Relaxed structures from a DFT study of one Xe atom in amorphous silicon oxycarbide with 9% C and no H (modelled as Si42C10O64)

They can include metastable forms, forms that only their symmetry keeps from distorting, and reference structures, such as a clean host or a free molecule. Many lattices were held, and may come from another functional. Learned potentials proposed many of the starting structures, and made any amorphous part.

A cell of the film with one added Xe (10 C, 64 O, 42 Si and 1 Xe atoms), relaxed in r2SCAN+rVV10:
117
Lattice="11.7218 -0.2661 -0.0354 -0.2665 11.6506 -0.3247 -0.0356 -0.3248 11.7668" pbc="T T T"
Si 9.347 10.248 -0.115
O 9.82 6.56 0.353
O 7.288 6.335 0.938
Si 1.505 8.656 0.968
Si 8.95 3.251 1.129
O 10.122 2.127 1.208
O 1.439 10.206 1.401
Si 6.436 1.609 1.516
O 2.927 8.034 1.52
O 9.261 10.095 1.502
Si 1.707 0.145 1.554
Si 8.809 6.287 1.623
O 7.566 2.708 1.749
O 0.247 7.951 1.703
O 6.974 0.205 2.097
O 0.367 0.856 2.106
O 2.908 0.83 2.328
Si 11.142 1.812 2.402
O 5.144 2.042 2.376
C 9.22 4.61 2.428
O 0.098 3.537 2.804
C 9.249 7.554 2.899
Si 8.686 9.425 2.876
Si 11.125 7.44 3.033
O 7.051 9.686 2.991
Si 3.318 8.025 3.097
Si 6.267 11.112 3.148
O 4.642 11.341 3.246
Si 4.153 1.124 3.278
Si 10.882 4.462 3.414
O 11.546 5.932 3.538
O 10.15 1.359 3.593
O 4.798 8.444 3.613
O 2.955 6.591 3.753
O 2.43 9.158 3.762
O 6.851 7.047 3.901
O 9.238 10.293 4.143
Si 8.488 4.003 4.178
O -0.131 8.801 4.161
O 1.126 11.225 4.285
O 7.632 2.629 4.354
Si 8.38 6.857 4.441
O 3.72 1.986 4.592
Si 1.178 9.63 4.593
Si 5.719 7.8 4.782
O 7.015 0.157 4.863
C 10.177 3.768 4.994
Si 10.454 1.983 5.067
O 0.303 1.881 5.347
O 5.338 3.931 5.346
O 2.828 4.529 5.262
Si 3.123 6.126 5.309
Si 7.592 1.5 5.54
C 8.017 5.292 5.487
O 8.995 7.938 5.469
Si 3.848 3.288 5.558
Si 9.397 10.918 5.637
Si 0.762 0.414 5.825
C 4.857 6.624 5.889
O 6.545 8.737 5.876
O 10.977 10.877 5.99
Si 6.097 5.19 6.086
C 9.277 1.069 6.166
O 1.444 9.462 6.167
O 2.057 6.928 6.282
Si 9.566 4.548 6.57
Si 8.03 8.588 6.584
O 6.676 2.098 6.747
O 8.6 10.077 6.801
O 1.729 0.606 7.085
O 3.539 2.885 7.098
Si 2.03 8.342 7.145
O 10.861 5.26 7.36
O 3.604 8.657 7.499
Si 4.596 7.376 7.582
O 8.234 7.481 7.769
Si 9.686 1.658 7.871
C 6.257 4.876 7.928
Si 7.039 3.155 7.952
C 8.895 3.383 7.962
O 1.346 4.091 8.033
O 11.323 1.583 8.066
Si 2.686 3.247 8.44
O 3.778 6.235 8.429
Si 0.979 1.023 8.46
Si 7.21 6.447 8.543
O 5.953 7.562 8.47
O 1.131 8.426 8.482
Si 0.147 5.018 8.613
O 0.432 11.333 9.002
O 9.08 0.769 9.097
Si 4.76 5.159 9.144
O 2.071 1.959 9.206
O 6.469 2.397 9.281
O 1.005 6.103 9.439
O 3.769 3.918 9.46
Si 9.206 4.058 9.706
O 10.841 4.188 9.734
Si 0.619 7.62 9.786
O 10.723 7.37 9.893
C 8.186 5.78 10.008
O 5.393 5.895 10.491
Si 9.46 1.007 10.681
Si 9.384 7.035 10.74
O 11.084 0.949 10.818
Si 6.864 2.506 10.839
Si 0.291 -0.115 10.877
C 8.71 2.73 11.012
O 8.722 8.516 11.047
Xe 4.737 9.699 10.986
O 1.351 8.128 11.137
O 10.874 10.05 11.159
Si 6.773 5.429 11.25
O 8.873 -0.341 11.456
O 6.333 3.886 11.494
O 1.65 0.104 11.724
O 6.187 1.278 11.666

A cell of the film with one added Xe (10 C, 64 O, 42 Si and 1 Xe atoms), relaxed in r2SCAN+rVV10:
117
Lattice="11.7218 -0.2661 -0.0354 -0.2665 11.6506 -0.3247 -0.0356 -0.3248 11.7668" pbc="T T T"
Si 9.338 10.253 -0.11
O 9.818 6.564 0.356
O 7.286 6.378 0.942
Si 1.51 8.677 0.955
Si 9 3.241 1.131
O 10.246 2.199 1.178
O 1.456 10.228 1.392
Si 1.736 0.169 1.546
Si 6.477 1.572 1.537
O 2.937 8.054 1.498
O 9.242 10.099 1.505
Si 8.806 6.296 1.628
O 0.252 7.971 1.694
O 7.683 2.582 1.781
O 6.93 0.12 2.066
O 0.429 0.894 2.151
O 2.977 0.841 2.27
Si 11.201 1.856 2.413
O 5.219 2.039 2.436
C 9.218 4.616 2.431
O 0.143 3.579 2.846
C 9.247 7.561 2.902
Si 8.682 9.425 2.883
Si 11.122 7.46 3.022
O 7.048 9.664 3.028
Si 3.315 8.019 3.079
Si 6.253 11.085 3.158
Si 4.178 1.12 3.283
O 4.63 11.323 3.273
Si 10.89 4.485 3.431
O 11.546 5.959 3.543
O 10.159 1.404 3.565
O 4.789 8.438 3.609
O 2.956 6.577 3.722
O 2.416 9.14 3.75
O 6.847 7.044 3.901
O -0.149 8.834 4.141
O 9.24 10.308 4.135
Si 8.492 4.012 4.184
O 1.144 11.232 4.288
O 7.626 2.648 4.377
Si 8.376 6.863 4.444
O 3.709 1.971 4.59
Si 1.175 9.634 4.582
O 7.013 0.171 4.848
Si 5.709 7.792 4.779
C 10.18 3.781 5.003
Si 10.452 1.993 5.058
O 2.824 4.511 5.236
O 0.298 1.879 5.341
Si 3.112 6.109 5.28
O 5.335 3.909 5.357
Si 7.586 1.505 5.547
C 8.015 5.299 5.49
O 8.979 7.95 5.473
Si 3.84 3.274 5.555
Si 9.394 10.924 5.632
Si 0.761 0.415 5.823
C 4.845 6.604 5.873
O 6.523 8.733 5.878
O 10.975 10.877 5.983
Si 6.092 5.181 6.078
C 9.276 1.075 6.155
O 2.025 6.896 6.242
O 1.428 9.445 6.155
Si 9.565 4.557 6.579
Si 8.01 8.599 6.585
O 6.678 2.083 6.776
O 8.582 10.089 6.791
O 1.722 0.605 7.088
O 3.518 2.876 7.094
Si 1.999 8.303 7.116
O 10.857 5.271 7.375
O 3.57 8.598 7.462
Si 4.577 7.338 7.57
O 8.209 7.498 7.777
Si 9.676 1.66 7.863
C 6.256 4.877 7.919
Si 7.041 3.164 7.961
C 8.895 3.387 7.966
O 1.341 4.098 8.034
O 11.31 1.572 8.061
Si 2.672 3.24 8.44
O 3.765 6.194 8.417
Si 0.965 1.014 8.461
Si 7.194 6.451 8.546
O 5.92 7.548 8.477
O 1.104 8.395 8.454
Si 0.145 5.021 8.624
Xe 4.431 11.239 8.992
O 0.428 11.318 8.999
O 9.053 0.773 9.085
Si 4.759 5.131 9.136
O 2.04 1.964 9.211
O 6.47 2.465 9.321
O 3.771 3.888 9.457
O 1.002 6.097 9.466
Si 9.205 4.058 9.712
O 10.84 4.185 9.741
Si 0.613 7.62 9.785
O 10.718 7.372 9.899
C 8.178 5.782 10.012
O 5.39 5.85 10.491
Si 9.449 1.005 10.665
Si 9.378 7.038 10.744
O 11.072 0.939 10.785
Si 0.283 -0.119 10.872
Si 6.875 2.529 10.878
C 8.72 2.728 11.021
O 8.717 8.522 11.048
O 1.353 8.158 11.121
O 10.869 10.055 11.174
Si 6.776 5.433 11.268
O 8.87 -0.331 11.462
O 6.373 3.893 11.588
O 1.637 0.124 11.718
O 6.196 1.298 11.696

A cell of the film with one added Xe (10 C, 64 O, 42 Si and 1 Xe atoms), relaxed in r2SCAN+rVV10:
117
Lattice="11.7218 -0.2661 -0.0354 -0.2665 11.6506 -0.3247 -0.0356 -0.3248 11.7668" pbc="T T T"
Si 9.365 10.27 -0.111
O 9.838 6.579 0.362
Xe 2.687 4.439 0.85
O 7.303 6.372 0.943
Si 1.532 8.687 0.966
Si 8.989 3.258 1.126
O 10.215 2.194 1.185
O 1.451 10.239 1.389
Si 6.468 1.587 1.504
O 2.971 8.096 1.513
O 9.276 10.118 1.506
Si 1.732 0.179 1.55
Si 8.823 6.309 1.63
O 0.285 7.97 1.712
O 7.651 2.623 1.755
O 6.943 0.149 2.053
O 0.41 0.893 2.135
O 2.958 0.85 2.296
Si 11.181 1.85 2.413
O 5.202 2.053 2.387
C 9.223 4.627 2.43
O 0.124 3.567 2.854
C 9.27 7.577 2.904
Si 8.706 9.445 2.882
Si 11.148 7.465 3.035
O 7.072 9.693 3.014
Si 3.343 8.072 3.096
Si 6.271 11.112 3.145
Si 4.183 1.148 3.272
O 4.649 11.358 3.266
Si 10.89 4.489 3.432
O 11.558 5.957 3.547
O 10.152 1.397 3.576
O 4.818 8.488 3.626
O 2.974 6.64 3.751
O 2.446 9.201 3.755
O 6.866 7.077 3.908
O 9.262 10.318 4.143
Si 8.495 4.031 4.181
O -0.111 8.825 4.165
O 1.135 11.254 4.283
O 7.633 2.664 4.361
Si 8.396 6.885 4.447
O 3.731 2.023 4.569
Si 1.196 9.66 4.594
O 7.036 0.188 4.839
Si 5.737 7.832 4.791
C 10.18 3.793 5.003
Si 10.456 2.008 5.059
O 2.844 4.567 5.244
O 0.304 1.904 5.338
O 5.35 3.962 5.347
Si 3.139 6.164 5.305
Si 7.6 1.525 5.538
Si 3.857 3.321 5.54
C 8.029 5.322 5.49
O 9.009 7.965 5.476
Si 9.411 10.942 5.638
Si 0.77 0.442 5.823
C 4.871 6.657 5.895
O 6.56 8.767 5.887
O 10.99 10.903 5.994
Si 6.111 5.221 6.085
C 9.285 1.092 6.16
O 1.469 9.493 6.168
O 2.071 6.958 6.281
Si 9.574 4.573 6.576
Si 8.046 8.616 6.592
O 6.686 2.116 6.754
O 8.615 10.105 6.804
O 1.739 0.636 7.08
O 3.533 2.9 7.071
Si 2.043 8.369 7.149
O 10.871 5.286 7.366
O 3.614 8.679 7.517
Si 4.609 7.401 7.595
O 8.245 7.51 7.779
Si 9.695 1.68 7.865
C 6.276 4.904 7.923
Si 7.051 3.182 7.952
C 8.907 3.404 7.964
O 1.357 4.116 8.025
O 11.33 1.6 8.063
Si 2.696 3.264 8.42
O 3.793 6.253 8.432
Si 0.989 1.043 8.457
O 5.962 7.585 8.493
O 1.134 8.445 8.479
Si 0.161 5.041 8.614
Si 7.224 6.473 8.552
O 0.452 11.35 8.997
O 9.082 0.787 9.088
Si 4.781 5.171 9.131
O 2.079 1.984 9.2
O 6.475 2.447 9.292
O 3.799 3.921 9.422
O 1.021 6.123 9.442
Si 9.222 4.075 9.709
O 10.858 4.206 9.736
Si 0.636 7.64 9.79
O 10.742 7.388 9.906
C 8.201 5.798 10.016
O 5.409 5.879 10.493
Si 9.472 1.023 10.669
Si 9.401 7.053 10.749
O 11.095 0.964 10.794
Si 6.881 2.526 10.849
Si 0.306 -0.094 10.871
C 8.728 2.742 11.011
O 1.379 8.152 11.135
O 8.741 8.536 11.055
O 10.892 10.073 11.162
Si 6.793 5.441 11.264
O 8.893 -0.316 11.461
O 6.376 3.897 11.549
O 1.659 0.142 11.722
O 6.199 1.289 11.658

A cell of the film with one added Xe (10 C, 64 O, 42 Si and 1 Xe atoms), relaxed in r2SCAN+rVV10:
117
Lattice="11.7218 -0.2661 -0.0354 -0.2665 11.6506 -0.3247 -0.0356 -0.3248 11.7668" pbc="T T T"
Si 9.351 10.224 -0.099
O 9.817 6.529 0.367
O 7.285 6.301 0.951
Si 1.503 8.627 0.978
Si 8.926 3.233 1.149
O 10.062 2.072 1.245
O 1.427 10.175 1.417
Si 6.421 1.604 1.529
O 2.924 8.008 1.533
O 9.269 10.072 1.518
Si 1.695 0.115 1.572
Si 8.806 6.26 1.638
O 0.245 7.916 1.708
O 7.517 2.741 1.76
O 6.992 0.22 2.127
O 0.344 0.823 2.099
O 2.882 0.794 2.369
Si 11.117 1.771 2.414
O 5.112 2.017 2.371
C 9.217 4.586 2.445
O 0.077 3.499 2.799
C 9.25 7.529 2.911
Si 8.689 9.402 2.889
Si 11.127 7.409 3.04
O 7.055 9.672 2.993
Si 3.319 8.002 3.108
Si 6.276 11.1 3.16
Si 4.143 1.096 3.293
O 4.65 11.321 3.252
Si 10.88 4.431 3.423
O 11.548 5.9 3.544
O 10.155 1.314 3.624
O 4.802 8.414 3.618
O 2.952 6.569 3.766
O 2.44 9.142 3.775
O 6.855 7.022 3.912
Si 8.489 3.976 4.192
O -0.124 8.77 4.165
O 9.237 10.265 4.162
O 1.12 11.2 4.3
O 7.638 2.597 4.363
Si 8.383 6.831 4.453
O 3.725 1.958 4.612
Si 1.181 9.604 4.602
Si 5.721 7.774 4.791
O 7.018 0.129 4.885
C 10.179 3.74 5.006
Si 10.459 1.956 5.09
O 2.83 4.503 5.274
Si 3.123 6.102 5.322
O 0.308 1.857 5.372
O 5.34 3.908 5.359
C 8.018 5.265 5.5
O 8.997 7.911 5.483
Si 7.597 1.474 5.557
Si 3.851 3.264 5.574
Si 9.397 10.893 5.655
Si 0.763 0.386 5.846
C 4.857 6.6 5.9
O 6.547 8.713 5.883
O 10.977 10.852 6.01
Si 6.098 5.166 6.1
C 9.28 1.044 6.189
O 1.443 9.436 6.177
O 2.057 6.902 6.296
Si 9.568 4.522 6.583
Si 8.03 8.563 6.595
O 6.676 2.079 6.757
O 8.598 10.051 6.817
O 1.731 0.577 7.106
O 3.541 2.863 7.115
Si 2.029 8.317 7.158
O 10.864 5.234 7.373
O 3.602 8.632 7.513
Si 4.596 7.353 7.593
O 8.234 7.456 7.78
Si 9.689 1.635 7.893
C 6.258 4.851 7.943
Si 7.04 3.13 7.965
C 8.896 3.359 7.978
O 11.326 1.563 8.086
O 1.348 4.066 8.05
O 3.779 6.211 8.439
Si 0.981 1.001 8.478
Si 2.689 3.224 8.458
O 5.953 7.54 8.479
O 1.127 8.403 8.492
Si 0.148 4.994 8.627
Si 7.21 6.424 8.555
O 0.427 11.315 9.022
O 9.09 0.746 9.122
O 2.075 1.935 9.223
Si 4.761 5.138 9.158
O 6.473 2.361 9.288
O 3.771 3.896 9.476
O 1.006 6.081 9.45
Si 9.206 4.037 9.722
O 10.842 4.167 9.748
Si 0.619 7.598 9.798
O 10.725 7.346 9.913
C 8.186 5.758 10.021
O 5.392 5.881 10.502
Si 9.463 0.986 10.708
Si 6.863 2.48 10.846
Si 9.384 7.01 10.757
Si 0.293 -0.135 10.898
O 11.089 0.932 10.855
C 8.708 2.709 11.029
O 1.356 8.105 11.146
O 8.724 8.49 11.069
Xe 4.784 9.643 11.059
O 10.877 10.025 11.173
Si 6.771 5.406 11.259
O 8.875 -0.368 11.469
O 6.322 3.863 11.484
O 1.657 0.075 11.741
O 6.191 1.252 11.677
